Relaxed structures: Fd-3m YNi2(111) on Fm-3m Au(111)

1 cell of YNi2(111) on 3 of Au(111), with [1-10] along [1-21]; the film is strained by +0.3% and +0.3% in the plane and −0.1% along its normal. The learned potential PET-MAD placed the film on the substrate, for up to three pairs of terminations. DFT then relaxed up to 6 Å on each side of the interface, with the rest of the substrate held and the rest of the film rigid, and the same atoms of each slab alone.

The interface (15 Au, 12 Ni and 6 Y atoms), relaxed in r2SCAN+rVV10:
33
Lattice="0 5.0357 0 -4.361 -2.5178 0 0 0 38.4" pbc="T T F"
Au -4.359 -0.842 7.424
Au -2.906 1.676 7.424
Au -1.452 4.194 7.424
Au -2.907 -0.004 9.852
Au -1.454 2.514 9.852
Au 0 5.032 9.852
Au -2.907 -1.679 12.223
Au -1.454 0.839 12.223
Au 0 3.357 12.223
Au -0.074 1.607 14.523
Au -2.882 1.776 14.52
Au -1.403 4.168 15.053
Au -3.501 0.341 16.676
Y -1.286 4.193 18.147
Au -2.725 1.702 18.942
Au -4.213 -0.876 19.008
Ni -1.321 1.653 21.135
Ni -3.477 2.896 21.136
Ni -3.48 0.403 21.153
Y -1.301 4.176 22.282
Ni -2.752 1.662 23.132
Y -4.205 -0.855 23.596
Ni -2.032 0.39 25.119
Ni -4.213 1.65 25.118
Ni -2.034 2.908 25.118
Y -4.214 -0.869 26.668
Ni -1.307 4.168 27.129
Y -2.76 1.649 27.7
Ni -2.74 -0.868 29.156
Ni -0.592 0.373 29.157
Ni -0.592 2.928 29.157
Y -2.76 1.649 30.892
Ni -4.207 -0.864 30.98

The strained slab of Fd-3m YNi2(111) alone (12 Ni and 6 Y atoms), relaxed in r2SCAN+rVV10:
18
Lattice="0 5.0357 0 -4.361 -2.5178 0 0 0 25.6" pbc="T T F"
Y -1.287 4.181 7.091
Ni -3.479 0.39 8.605
Ni -1.285 1.658 8.599
Ni -3.478 2.923 8.598
Y -1.295 4.18 10.12
Ni -2.747 1.664 10.598
Y -4.201 -0.853 11.123
Ni -2.022 0.403 12.648
Ni -4.203 1.663 12.647
Ni -2.023 2.921 12.647
Y -4.204 -0.856 14.197
Ni -1.297 4.181 14.658
Y -2.75 1.662 15.229
Ni -2.729 -0.855 16.684
Ni -0.582 0.387 16.686
Ni -0.582 2.941 16.686
Y -2.75 1.662 18.421
Ni -4.197 -0.85 18.509

The interface (15 Au, 12 Ni and 6 Y atoms), relaxed in r2SCAN+rVV10:
33
Lattice="0 5.0357 0 -4.361 -2.5178 0 0 0 38.4" pbc="T T F"
Au -4.359 -0.842 7.567
Au -2.906 1.676 7.567
Au -1.452 4.194 7.567
Au -2.907 -0.004 9.995
Au -1.454 2.514 9.995
Au 0 5.032 9.995
Au -2.907 -1.679 12.366
Au -1.454 0.839 12.366
Au 0 3.357 12.366
Au -4.358 -0.829 14.736
Au -2.904 1.667 14.734
Au -1.434 4.192 14.736
Au -4.35 -2.464 17.175
Au -2.835 -0.027 17.179
Au -1.487 2.483 17.173
Ni -2.9 3.354 19.273
Y -4.351 0.841 19.52
Ni -2.171 -0.421 21.212
Ni -0.005 0.835 21.208
Ni -2.173 2.084 21.209
Y -4.357 0.83 22.679
Ni -1.45 0.831 23.223
Y -2.904 3.348 23.695
Ni -2.906 0.827 25.248
Ni -0.727 2.085 25.248
Ni -0.725 4.603 25.249
Y -2.908 3.344 26.774
Ni 0 3.345 27.28
Y -1.452 0.827 27.768
Ni -3.632 -0.431 29.298
Ni -3.634 2.083 29.296
Ni -1.455 3.342 29.299
Y -1.438 0.822 30.809

The strained slab of Fd-3m YNi2(111) alone (12 Ni and 6 Y atoms), relaxed in r2SCAN+rVV10:
18
Lattice="0 5.0357 0 -4.361 -2.5178 0 0 0 25.6" pbc="T T F"
Ni -2.9 3.351 7.097
Y -4.351 0.837 7.176
Ni -2.167 -0.414 8.919
Ni -0.011 0.829 8.915
Ni -2.169 2.075 8.916
Y -4.356 0.831 10.367
Ni -1.446 0.835 10.928
Y -2.901 3.351 11.41
Ni -2.902 0.833 12.951
Ni -0.722 2.091 12.951
Ni -0.721 4.608 12.952
Y -2.903 3.35 14.477
Ni -4.357 0.833 14.983
Y -1.448 0.832 15.471
Ni -3.628 -0.425 17.001
Ni -3.629 2.089 17
Ni -1.45 3.348 17.003
Y -1.434 0.827 18.512

The interface (15 Au, 12 Ni and 6 Y atoms), relaxed in r2SCAN+rVV10:
33
Lattice="0 5.0357 0 -4.361 -2.5178 0 0 0 35.84" pbc="T T F"
Au -4.359 -0.842 6.804
Au -2.906 1.676 6.804
Au -1.452 4.194 6.804
Au -2.907 -0.004 9.232
Au -1.454 2.514 9.232
Au 0 5.032 9.232
Au -2.907 -1.679 11.602
Au -1.454 0.839 11.602
Au 0 3.357 11.602
Au -4.324 -0.873 13.914
Au -2.966 1.678 13.915
Au -1.464 -0.791 14.1
Au -1.469 2.321 16.167
Au -3.103 0.107 16.416
Au -0.129 -0.021 16.89
Y -2.209 3.58 18.552
Ni -3.655 1.054 19.016
Y -0.759 1.075 19.57
Ni -2.946 -0.186 21.038
Ni -2.949 2.328 21.052
Ni -0.758 3.596 21.052
Y -0.767 1.079 22.623
Ni -2.221 3.597 23.097
Y -3.671 1.077 23.604
Ni -3.656 -1.437 25.134
Ni -1.497 -0.192 25.133
Ni -1.496 2.351 25.134
Y -3.669 1.08 26.668
Ni -0.763 1.08 27.11
Y -2.216 3.598 27.991
Ni -2.227 1.078 29.044
Ni -0.033 2.346 29.045
Ni -0.033 4.848 29.046

The strained slab of Fd-3m YNi2(111) alone (12 Ni and 6 Y atoms), relaxed in r2SCAN+rVV10:
18
Lattice="0 5.0357 0 -4.361 -2.5178 0 0 0 24" pbc="T T F"
Y -2.221 3.603 6.579
Ni -3.674 1.087 7.367
Y -0.766 1.087 7.887
Ni -2.936 -0.203 9.319
Ni -2.936 2.366 9.317
Ni -0.801 3.599 9.319
Y -0.772 1.081 10.92
Ni -2.226 3.598 11.395
Y -3.679 1.082 11.866
Ni -3.665 -1.434 13.423
Ni -1.506 -0.189 13.421
Ni -1.504 2.354 13.422
Y -3.678 1.083 14.956
Ni -0.772 1.083 15.398
Y -2.224 3.601 16.279
Ni -2.236 1.081 17.333
Ni -0.042 2.349 17.333
Ni -0.042 4.852 17.335
